Relaxed structures from a DFT study of B on Si's site next to B on Si's site in SiC (F-43m)

They can include metastable forms and reference structures, such as a clean host or a free molecule. Learned potentials proposed many of the starting structures, and made any amorphous part.

A periodic cell (B2C128Si126, charge -2), relaxed in HSE06:
256
Lattice="-8.6976 8.6976 8.6976 8.6976 -8.6976 8.6976 8.6976 8.6976 -8.6976" pbc="T T T"
Si 6.526 8.689 -6.527
C 9.78 7.594 -5.453
C 5.433 7.613 -5.434
C 7.609 9.784 -5.437
C 5.43 11.961 -5.432
Si 6.526 6.52 -4.358
Si 10.87 6.52 -4.36
Si 8.698 8.686 -4.361
Si 6.519 10.871 -4.348
C 7.61 3.263 -3.263
C 5.433 5.441 -3.263
C 9.784 5.436 -3.263
C 7.609 7.61 -3.263
C 5.432 9.788 -3.259
Si 2.176 4.351 -2.177
Si 6.521 4.351 -2.177
Si 10.874 4.352 -2.177
Si 4.339 6.534 -2.177
Si 8.697 6.523 -2.177
Si 6.519 8.699 -2.177
Si 4.329 10.876 -2.171
C 1.089 3.262 -1.088
C 5.435 3.262 -1.088
C 9.786 3.262 -1.088
C 3.261 5.438 -1.087
C 7.609 5.438 -1.087
C 1.086 7.614 -1.087
C 5.43 7.616 -1.086
C 3.244 9.8 -1.083
C 5.434 11.96 -1.088
C 3.244 14.119 -1.092
C 1.086 16.305 -1.088
Si 8.698 0.001 0.002
Si 2.176 2.173 0.002
Si 6.521 2.173 0.002
Si 10.874 2.172 0.002
Si 15.219 2.172 0.002
Si 8.697 4.349 0.002
Si 0 4.352 -0.001
Si 4.349 4.351 0.001
Si 2.17 6.533 -0.005
Si 6.519 6.526 0.001
Si 4.331 8.712 -0.005
Si 8.697 8.696 0.002
Si 2.094 10.916 -0.044
Si 6.518 10.873 -0.001
Si 4.329 13.043 -0.004
Si 2.135 15.175 0.001
Si 0 17.385 -0.001
C 1.017 14.053 1.005
C 7.609 -1.086 1.088
C 11.958 -1.086 1.09
C 1.087 1.087 1.087
C 5.433 1.083 1.087
C 9.784 1.088 1.088
C 14.13 1.087 1.092
C -1.089 3.262 1.088
C 3.266 3.261 1.091
C 7.61 3.26 1.087
C 11.959 3.262 1.088
C 1.089 5.437 1.087
C 5.437 5.435 1.09
C 9.786 5.437 1.088
C 3.261 7.612 1.088
C 7.61 7.607 1.091
C 1.086 9.787 1.085
C 5.433 9.785 1.087
C 3.244 11.955 1.072
Si -0.005 10.909 2.128
Si 2.135 13.048 2.128
Si 0.007 15.175 2.128
Si 8.698 -2.163 2.185
Si 2.173 -0.01 2.17
Si 6.526 0.004 2.183
Si 10.87 0.004 2.185
Si 0 2.172 2.174
Si 4.358 2.174 2.185
Si 8.698 2.175 2.185
Si 13.037 2.172 2.185
Si 6.527 4.346 2.186
Si 10.867 4.345 2.183
Si 2.178 4.351 2.177
Si -0.001 6.536 2.164
Si 4.349 6.525 2.176
Si 8.696 6.513 2.186
Si 2.166 8.709 2.163
Si 6.52 8.696 2.176
Si 4.331 10.877 2.16
C -1.083 9.8 3.247
C -3.247 11.965 3.246
C 3.247 14.128 3.245
C 7.609 -3.26 3.262
C 11.958 -3.258 3.262
C 5.433 -1.089 3.259
C 9.78 -1.07 3.278
C 3.261 1.084 3.26
C 7.61 1.088 3.265
C 11.944 1.094 3.277
C 1.087 3.262 3.261
C 5.45 3.257 3.276
C 9.784 3.262 3.264
C -1.087 5.441 3.257
C 3.268 5.434 3.267
C 7.615 5.422 3.276
C -3.258 7.616 3.256
C 1.089 7.612 3.26
C 5.44 7.606 3.266
C 3.261 9.784 3.26
C 7.61 9.781 3.265
C 1.086 11.959 3.258
C 5.43 11.958 3.256
C -1.088 14.133 3.257
Si 8.698 -4.346 4.349
Si 2.178 2.174 4.349
Si -0.001 4.351 4.346
Si -2.178 6.525 4.346
Si 2.177 6.525 4.347
Si -0.001 8.708 4.336
Si 4.349 8.696 4.347
Si -2.171 10.875 4.337
Si 2.17 10.877 4.339
Si 6.519 10.871 4.346
Si 0 13.046 4.337
Si 4.339 13.049 4.337
Si 6.526 -2.165 4.352
Si 10.87 -2.164 4.352
Si 4.356 0.004 4.352
Si 8.704 0.046 4.394
Si 13.037 0.004 4.352
Si 6.564 2.184 4.393
Si 10.833 2.173 4.394
Si 4.368 4.347 4.362
Si 8.692 4.312 4.394
Si 13.029 4.344 4.363
Si 6.53 6.511 4.361
Si 10.864 6.512 4.359
Si 8.696 8.686 4.358
C 5.433 -3.261 5.431
C 9.784 -3.26 5.436
C 3.261 -1.088 5.432
C 7.61 -1.083 5.437
C 11.944 -1.071 5.442
C 1.086 1.083 5.431
C 5.438 1.088 5.436
C -1.088 3.263 5.434
C 3.263 3.26 5.437
C -3.264 5.436 5.435
C 1.087 5.437 5.435
C 9.783 5.434 5.437
C -1.087 7.615 5.431
C 3.268 7.605 5.438
C -3.26 9.787 5.432
C 1.089 9.785 5.435
C 5.437 9.782 5.437
C -5.432 11.96 5.431
C 3.261 11.959 5.434
C 9.714 1.169 5.517
C 7.681 3.192 5.51
C 11.942 3.267 5.45
C 5.463 5.418 5.454
C 7.615 7.596 5.45
Si 6.521 -4.346 6.521
Si 4.358 -2.163 6.522
Si 8.698 -2.163 6.523
Si 2.178 0 6.522
Si 6.564 0.045 6.532
Si 10.833 0.046 6.521
Si 0 2.172 6.521
Si 4.364 2.179 6.527
Si -2.18 4.348 6.523
Si 2.179 4.349 6.523
Si -4.367 6.509 6.528
Si -0.001 6.526 6.521
Si 4.368 6.51 6.525
Si -6.528 8.688 6.527
Si -2.179 8.696 6.522
Si 2.178 8.695 6.521
Si 6.527 8.686 6.526
Si -4.349 10.871 6.521
Si 0 10.873 6.52
Si 4.349 10.871 6.521
B 8.695 2.211 6.559
Si 6.599 4.316 6.556
Si 10.792 4.306 6.566
Si 8.693 6.477 6.56
C 7.681 1.162 7.54
C 7.61 -7.611 7.611
C 5.435 -5.436 7.61
C 3.266 -3.257 7.609
C 7.61 -3.261 7.609
C 1.087 -1.087 7.61
C 5.45 -1.072 7.605
C -1.088 1.086 7.611
C 3.263 1.089 7.609
C 1.087 3.262 7.61
C 5.44 3.262 7.61
C 9.634 3.262 7.61
C -1.088 5.437 7.609
C 3.263 5.435 7.611
C -3.267 7.606 7.608
C 1.087 7.611 7.61
C 5.45 7.596 7.615
C -5.437 9.784 7.609
C -1.089 9.784 7.61
C 3.266 9.781 7.611
C 7.681 5.362 7.68
Si 4.349 -4.347 8.699
Si 2.178 -2.171 8.699
Si 6.527 -2.162 8.694
Si 4.368 0.014 8.695
Si 8.693 0.046 8.66
Si 2.179 2.175 8.697
Si 6.599 2.208 8.664
Si 4.364 4.345 8.693
B 8.695 4.313 8.661
Si 0 4.351 8.699
Si -2.179 6.522 8.699
Si 2.178 6.523 8.698
Si 6.564 6.479 8.688
Si -4.359 8.687 8.7
Si 4.358 8.687 8.698
C 7.681 3.332 9.71
C 5.437 -3.258 9.783
C 3.268 -1.081 9.782
C 7.615 -1.072 9.77
C 1.087 1.087 9.785
C 5.463 1.106 9.766
C -1.088 3.261 9.786
C 3.263 3.263 9.783
C -3.266 5.433 9.782
C 1.086 5.441 9.789
C 5.438 5.436 9.784
C -5.451 7.595 9.778
C 7.61 7.607 9.784
Si 6.564 4.34 10.827
Si 6.519 -4.347 10.874
Si 4.349 -2.172 10.873
Si 2.177 -0.001 10.873
Si 6.53 0.013 10.859
Si -0.001 2.172 10.874
Si 4.368 2.177 10.858
Si -2.179 4.351 10.871
Si 2.178 4.35 10.871
Si -4.358 6.52 10.868
Si 4.355 6.52 10.868
C 3.261 -3.26 11.96
C 1.089 -1.089 11.96
C 3.268 1.09 11.953
C 1.087 3.262 11.959
Si 4.349 -0.001 13.044
Si 2.178 2.173 13.043
Si 4.358 4.35 13.035
C 3.261 -1.088 14.132
C 1.089 1.087 14.133
C -1.089 3.262 14.132
Si 0 2.172 15.221

A periodic cell (B2C128Si126), relaxed in DD-r2SCAN (15.3% exact exchange):
256
Lattice="-8.6887 8.6887 8.6887 8.6887 -8.6887 8.6887 8.6887 8.6887 -8.6887" pbc="T T T"
C 9.771 7.576 -5.457
C 7.596 9.771 -5.431
Si 6.511 6.516 -4.351
Si 10.857 6.51 -4.35
Si 8.682 8.675 -4.357
Si 6.509 10.86 -4.341
C 7.6 3.263 -3.261
C 11.946 3.257 -3.258
C 5.421 5.439 -3.26
C 9.771 5.43 -3.26
C 7.596 7.601 -3.261
C 5.416 9.783 -3.249
Si 4.344 2.173 -2.175
Si 8.689 2.177 -2.175
Si 13.032 2.169 -2.171
Si 2.172 4.344 -2.172
Si 6.511 4.349 -2.175
Si 10.86 4.346 -2.173
Si 4.329 6.53 -2.172
Si 8.684 6.517 -2.174
Si 6.509 8.692 -2.172
Si 4.327 10.873 -2.159
Si 2.156 13.097 -2.133
C 3.257 1.086 -1.087
C 7.604 1.091 -1.087
C 16.289 1.083 -1.081
C 1.086 3.258 -1.083
C 5.428 3.26 -1.087
C 9.775 3.261 -1.086
C 14.117 3.257 -1.084
C 3.256 5.432 -1.085
C 7.596 5.434 -1.086
C 5.415 7.615 -1.084
C 9.771 7.601 -1.086
C 3.214 9.816 -1.075
C 7.601 9.771 -1.086
C 1.088 16.286 -1.085
C 1.131 12.311 -0.721
Si 8.689 0.003 -0.002
Si 2.172 2.171 0.002
Si 6.515 2.175 -0.002
Si 10.861 2.172 0
Si 15.199 2.169 0.005
Si -0.003 4.344 0.003
Si 4.344 4.345 0.001
Si 8.686 4.347 0
Si 2.169 6.518 0
Si 6.509 6.52 0.003
Si 4.325 8.703 0.004
Si 8.686 8.683 0.004
Si 2.176 15.199 -0.012
Si -0.002 17.37 0.001
Si 2.156 10.9 0.064
C 1.108 14.056 1.024
C 7.604 -1.084 1.086
C 11.94 -1.082 1.092
C 1.082 1.084 1.086
C 5.428 1.086 1.084
C 9.772 1.089 1.087
C 14.11 1.084 1.095
C 3.259 3.258 1.09
C 7.6 3.26 1.086
C 11.944 3.259 1.089
C 1.086 5.432 1.087
C 5.43 5.43 1.091
C 9.774 5.431 1.088
C 3.254 7.605 1.088
C 7.602 7.594 1.094
C 1.077 9.783 1.086
C 5.433 9.77 1.089
C 3.296 11.953 1.115
Si -0.01 10.901 2.138
Si -0.017 15.165 2.132
Si 8.686 -2.169 2.176
Si 13.028 -2.172 2.173
Si 2.168 -0.006 2.166
Si 6.512 -0.002 2.167
Si 10.855 0.008 2.18
Si 15.2 -0.008 2.172
Si -0.005 2.17 2.173
Si 4.344 2.169 2.176
Si 8.685 2.173 2.17
Si 13.017 2.172 2.186
Si 2.172 4.345 2.175
Si 6.519 4.343 2.18
Si 10.858 4.344 2.174
Si -0.001 6.529 2.16
Si 4.344 6.516 2.177
Si 8.688 6.504 2.186
Si 2.167 8.692 2.172
Si 6.518 8.68 2.179
Si 4.364 10.852 2.188
Si 2.176 13.02 2.166
C -1.087 5.438 3.25
C -1.084 9.795 3.241
C -1.09 14.113 3.247
C 7.604 -3.259 3.261
C 11.94 -3.253 3.263
C 5.428 -1.088 3.257
C 9.769 -1.076 3.269
C 14.108 -1.082 3.263
C 3.252 1.082 3.255
C 7.594 1.082 3.251
C 11.918 1.098 3.288
C 1.083 3.258 3.257
C 5.437 3.255 3.268
C 9.769 3.259 3.256
C 14.104 3.26 3.271
C 3.262 5.428 3.264
C 7.607 5.407 3.284
C 11.942 5.432 3.262
C 1.085 7.606 3.256
C 5.435 7.593 3.267
C 9.773 7.6 3.263
C 3.261 9.772 3.26
C 7.603 9.767 3.266
C 1.088 11.948 3.253
C 3.257 14.118 3.255
Si 8.689 -4.347 4.348
Si 6.512 -2.178 4.343
Si 4.336 -0.004 4.341
Si 8.667 0.003 4.347
Si 2.168 2.17 4.342
Si 6.516 2.157 4.349
Si -0.002 4.348 4.339
Si -2.171 6.523 4.336
Si 2.172 6.516 4.344
Si 10.856 6.516 4.349
Si -0.002 8.701 4.333
Si 4.347 8.682 4.349
Si -2.172 10.868 4.335
Si 2.171 10.861 4.342
Si -0.002 13.033 4.338
Si 4.343 13.029 4.345
Si 10.855 -2.165 4.352
Si 13.017 0.009 4.354
Si 10.806 2.185 4.382
Si 4.352 4.341 4.356
Si 8.693 4.3 4.378
Si 13.014 4.348 4.359
Si 6.523 6.502 4.361
Si 8.687 8.677 4.357
C 7.604 -5.432 5.436
C 5.428 -3.26 5.431
C 9.772 -3.258 5.433
C 3.252 -1.09 5.427
C 7.594 -1.093 5.427
C 11.918 -1.057 5.443
C 1.082 1.076 5.421
C 5.419 1.081 5.425
C -1.088 3.258 5.427
C 3.253 3.255 5.429
C -3.256 5.433 5.426
C 1.083 5.431 5.428
C 5.46 5.402 5.449
C 9.766 5.43 5.439
C -5.428 7.604 5.428
C -1.086 7.61 5.423
C 3.264 7.593 5.433
C -3.257 9.779 5.426
C 1.087 9.776 5.429
C 5.432 9.77 5.436
C 9.661 1.159 5.503
C 7.673 3.15 5.505
C 11.903 3.269 5.473
C 7.604 7.585 5.452
B 8.426 1.918 6.263
Si 8.689 -6.52 6.521
Si 6.515 -4.347 6.519
Si 4.344 -2.169 6.514
Si 8.685 -2.175 6.518
Si 2.168 -0.003 6.515
Si 6.516 0.004 6.502
Si 10.806 0.037 6.53
Si -0.003 2.167 6.512
Si 4.338 2.171 6.516
Si -2.171 4.346 6.514
Si 2.169 4.344 6.515
Si -4.325 6.532 6.508
Si -0.001 6.521 6.512
Si 4.357 6.501 6.521
Si -6.518 8.686 6.517
Si -2.168 8.697 6.512
Si 2.175 8.685 6.515
Si 6.516 8.679 6.524
Si 6.562 4.298 6.552
Si 8.678 6.482 6.557
C 7.673 1.161 7.495
C 3.259 -3.255 7.603
C 7.6 -3.259 7.604
C 5.437 -1.077 7.6
C 9.769 -1.089 7.604
C 3.253 1.084 7.6
C -3.257 3.26 7.605
C 1.083 3.255 7.6
C 5.418 3.254 7.599
C -1.086 5.432 7.6
C 3.254 5.429 7.603
C -5.392 5.458 7.609
C -3.249 7.612 7.601
C 1.085 7.604 7.601
C 5.437 7.588 7.608
C 3.259 9.771 7.604
C 7.652 5.355 7.673
Si 8.693 0.033 8.645
Si 6.562 2.208 8.643
B 8.555 4.298 8.643
Si 4.344 -4.343 8.69
Si 2.172 -2.17 8.69
Si 6.519 -2.165 8.687
Si 4.352 0.011 8.686
Si -2.171 2.169 8.69
Si 2.169 2.171 8.689
Si -0.001 4.344 8.689
Si 4.342 4.343 8.688
Si -4.326 4.351 8.696
Si -2.167 6.52 8.687
Si 2.17 6.518 8.689
Si 6.53 6.481 8.685
Si -4.345 8.689 8.685
Si 4.346 8.68 8.691
C 5.46 1.104 9.747
C 7.652 3.329 9.7
C 7.596 -5.431 9.779
C 5.43 -3.254 9.774
C 3.262 -1.081 9.773
C 7.607 -1.061 9.752
C 1.083 1.083 9.776
C -1.086 3.255 9.777
C 3.254 3.258 9.773
C -3.248 5.435 9.78
C 1.084 5.433 9.778
C 5.419 5.431 9.776
C -5.432 7.599 9.774
C 7.598 7.591 9.769
Si 6.523 0.016 10.846
Si 4.357 2.176 10.846
Si 6.53 4.34 10.826
Si 6.509 -4.342 10.865
Si 4.344 -2.168 10.861
Si 2.172 -0.001 10.861
Si -0.001 2.167 10.865
Si -2.167 4.343 10.865
Si 2.17 4.345 10.863
Si -4.345 6.515 10.86
C 5.435 -1.078 11.938
C 3.264 1.088 11.938
C 1.085 3.256 11.948
C 5.437 3.263 11.933
C -3.249 3.257 11.957
Si 4.347 0.004 13.027
Si -2.168 2.167 13.042
Si 2.175 2.17 13.03
Si 4.346 4.347 13.025
C 1.087 1.084 14.12
C 3.259 3.259 14.116

A periodic cell (B2C128Si126, charge -1, net moment 1 μB), relaxed in DD-r2SCAN (15.3% exact exchange):
256
Lattice="-8.6887 8.6887 8.6887 8.6887 -8.6887 8.6887 8.6887 8.6887 -8.6887" pbc="T T T"
C 7.599 7.601 -7.6
C 7.599 5.432 -5.431
C 9.769 7.594 -5.438
C 7.598 9.775 -5.429
Si 10.856 6.515 -4.351
Si 8.686 8.682 -4.35
Si 6.515 6.515 -4.35
Si 6.51 10.861 -4.341
C 7.601 3.261 -3.258
C 11.945 3.257 -3.258
C 5.423 5.438 -3.258
C 9.772 5.431 -3.258
C 7.598 7.604 -3.257
C 5.42 9.78 -3.252
Si 8.688 2.174 -2.175
Si 2.173 4.344 -2.174
Si 6.512 4.348 -2.174
Si 10.861 4.347 -2.174
Si 4.331 6.528 -2.172
Si 8.686 6.518 -2.173
Si 6.51 8.691 -2.172
Si 4.325 10.867 -2.165
C 3.256 1.086 -1.087
C 7.602 1.087 -1.087
C 16.289 1.085 -1.083
C 1.087 3.258 -1.085
C 5.428 3.259 -1.087
C 9.775 3.259 -1.086
C 14.117 3.257 -1.085
C 3.256 5.431 -1.085
C 7.599 5.433 -1.086
C 5.42 7.61 -1.084
C 3.229 9.795 -1.081
C 7.6 9.774 -1.084
C 5.426 11.948 -1.085
C 1.085 16.29 -1.085
C 1.09 12.15 -0.883
Si 8.688 0 -0.001
Si 2.172 2.17 0.003
Si 6.514 2.171 -0.001
Si 10.862 2.17 0
Si 15.201 2.169 0.004
Si -0.001 4.344 0.002
Si 4.344 4.345 0.001
Si 8.687 4.345 0
Si 2.169 6.519 -0.001
Si 6.511 6.519 0.002
Si 4.327 8.7 -0.001
Si 8.687 8.686 0.004
Si 2.133 10.892 0.012
Si 6.511 10.86 0.001
B -0.006 13.04 0.007
Si 4.336 13.035 0.002
Si 2.139 15.176 0.007
Si -0.002 17.369 0.002
C -1.016 12.018 1.017
C 1.03 14.069 1.037
C 11.945 -1.085 1.09
C 1.084 1.086 1.087
C 5.426 1.083 1.085
C 9.773 1.085 1.085
C 14.111 1.086 1.094
C -1.09 3.258 1.089
C 3.26 3.258 1.09
C 7.601 3.257 1.085
C 11.945 3.259 1.087
C 1.086 5.431 1.087
C 5.431 5.429 1.09
C 9.775 5.431 1.087
C 3.255 7.603 1.088
C 7.601 7.596 1.093
C 1.081 9.775 1.085
C 5.427 9.773 1.088
C 3.263 11.95 1.097
Si -0.006 10.9 2.134
Si 2.139 13.04 2.144
Si 0.001 15.177 2.144
Si 8.686 -2.169 2.176
Si 2.167 -0.007 2.171
Si 6.512 -0.003 2.17
Si 10.858 0.003 2.178
Si 15.204 -0.006 2.172
Si -0.003 2.17 2.174
Si 4.347 2.169 2.178
Si 8.686 2.171 2.172
Si 13.02 2.171 2.184
Si 2.174 4.345 2.177
Si 6.52 4.342 2.18
Si 10.858 4.343 2.175
Si -0.001 6.529 2.162
Si 4.345 6.516 2.176
Si 8.688 6.506 2.185
Si 2.165 8.694 2.168
Si 6.514 8.684 2.176
Si 4.341 10.862 2.175
C -1.081 9.79 3.244
C -3.245 11.953 3.244
C 3.246 14.117 3.25
C 11.945 -3.255 3.26
C 5.426 -1.089 3.256
C 9.77 -1.078 3.267
C 14.111 -1.082 3.263
C 3.255 1.084 3.258
C 7.596 1.081 3.252
C 11.923 1.093 3.281
C 1.085 3.259 3.259
C 5.44 3.254 3.269
C 9.771 3.257 3.254
C 14.109 3.26 3.266
C -1.087 5.437 3.252
C 3.265 5.427 3.266
C 7.608 5.408 3.279
C 1.086 7.603 3.258
C 5.435 7.595 3.266
C 3.258 9.772 3.26
C 7.602 9.77 3.263
C 1.085 11.948 3.257
Si 8.688 -4.346 4.344
Si 6.512 -2.175 4.342
Si 10.858 -2.166 4.348
Si 4.34 -0.002 4.343
Si 2.172 2.172 4.346
Si -0.002 4.347 4.342
Si -2.175 6.52 4.341
Si 2.175 6.516 4.345
Si -0.001 8.698 4.334
Si 4.346 8.684 4.346
Si -2.169 10.865 4.334
Si 2.168 10.864 4.338
Si 6.515 10.858 4.347
Si -0.002 13.034 4.337
Si 4.335 13.033 4.338
Si 8.675 0.009 4.354
Si 13.021 0.006 4.35
Si 6.527 2.163 4.358
Si 10.814 2.18 4.379
Si 4.36 4.342 4.359
Si 8.694 4.302 4.38
Si 13.015 4.343 4.356
Si 6.525 6.503 4.36
Si 10.854 6.512 4.35
Si 8.687 8.678 4.355
C 7.602 -5.432 5.432
C 5.426 -3.26 5.428
C 9.773 -3.259 5.43
C 3.255 -1.087 5.429
C 7.596 -1.093 5.426
C 11.923 -1.064 5.438
C 1.084 1.084 5.429
C 5.424 1.082 5.426
C -1.089 3.26 5.43
C 3.259 3.257 5.432
C -3.262 5.432 5.429
C 1.085 5.43 5.43
C 9.77 5.429 5.432
C -1.087 7.607 5.426
C 3.267 7.593 5.434
C 7.607 7.588 5.446
C -3.257 9.777 5.427
C 1.088 9.774 5.43
C 5.432 9.771 5.433
C -5.427 11.947 5.426
C 9.672 1.153 5.498
C 7.675 3.155 5.5
C 11.917 3.263 5.451
C 5.466 5.403 5.451
B 8.482 1.967 6.312
Si 8.688 -6.52 6.519
Si 6.514 -4.345 6.516
Si 4.347 -2.167 6.514
Si 8.686 -2.173 6.515
Si 2.172 0.001 6.517
Si 6.527 0.013 6.508
Si 10.814 0.034 6.525
Si -0.002 2.171 6.516
Si 4.351 2.175 6.52
Si -2.178 4.345 6.517
Si 2.174 4.344 6.518
Si 10.822 4.356 6.548
Si -4.348 6.518 6.519
Si -0.002 6.518 6.514
Si 4.365 6.501 6.522
Si -6.521 8.682 6.52
Si -2.173 8.691 6.514
Si 2.176 8.684 6.515
Si 6.519 8.678 6.521
Si -4.345 10.86 6.514
Si 4.344 10.858 6.516
Si 6.588 4.305 6.562
Si 8.683 6.478 6.556
C 7.675 1.155 7.5
C 3.26 -3.255 7.603
C 7.601 -3.259 7.602
C 1.085 -1.086 7.604
C 5.44 -1.076 7.599
C 9.771 -1.09 7.602
C 3.259 1.087 7.602
C 1.085 3.258 7.603
C 5.431 3.257 7.602
C -5.425 5.441 7.606
C -1.088 5.431 7.601
C 3.26 5.428 7.604
C -3.258 7.605 7.602
C 1.086 7.601 7.602
C 5.444 7.588 7.609
C 3.261 9.77 7.604
C 7.673 5.36 7.674
Si 8.694 0.035 8.647
Si 6.588 2.218 8.65
Si 4.344 -4.343 8.69
Si 2.174 -2.168 8.69
Si 6.52 -2.165 8.686
Si 4.36 0.015 8.686
Si 2.174 2.173 8.689
Si -0.002 4.345 8.69
Si 4.355 4.343 8.688
Si -2.175 6.516 8.688
Si 2.175 6.516 8.689
Si 6.552 6.478 8.684
Si -4.354 8.682 8.689
Si 4.351 8.678 8.69
C 5.466 1.106 9.748
C 5.431 -3.255 9.773
C 3.265 -1.079 9.772
C 7.608 -1.066 9.753
C 1.085 1.085 9.775
C -1.088 3.257 9.776
C 3.26 3.259 9.773
C -3.259 5.431 9.776
C 1.085 5.432 9.777
C 5.431 5.431 9.776
C -5.442 7.594 9.773
C -1.087 7.602 9.773
Si 6.525 0.015 10.848
Si 4.365 2.177 10.846
Si 6.552 4.339 10.823
Si 6.511 -4.343 10.864
Si 4.345 -2.169 10.861
Si 2.175 0 10.861
Si -0.002 2.169 10.863
Si -2.175 4.343 10.861
Si 2.175 4.344 10.861
Si -4.354 6.514 10.859
Si 4.349 6.514 10.859
C 3.255 -3.257 11.947
C 1.086 -1.087 11.948
C 5.435 -1.079 11.939
C 3.267 1.089 11.938
C 1.086 3.257 11.946
C -1.087 5.429 11.947
C -3.258 3.257 11.95
Si 4.346 0.001 13.029
Si 2.176 2.17 13.029
Si 4.351 4.345 13.023
C 3.258 -1.085 14.117
C 1.088 1.085 14.118
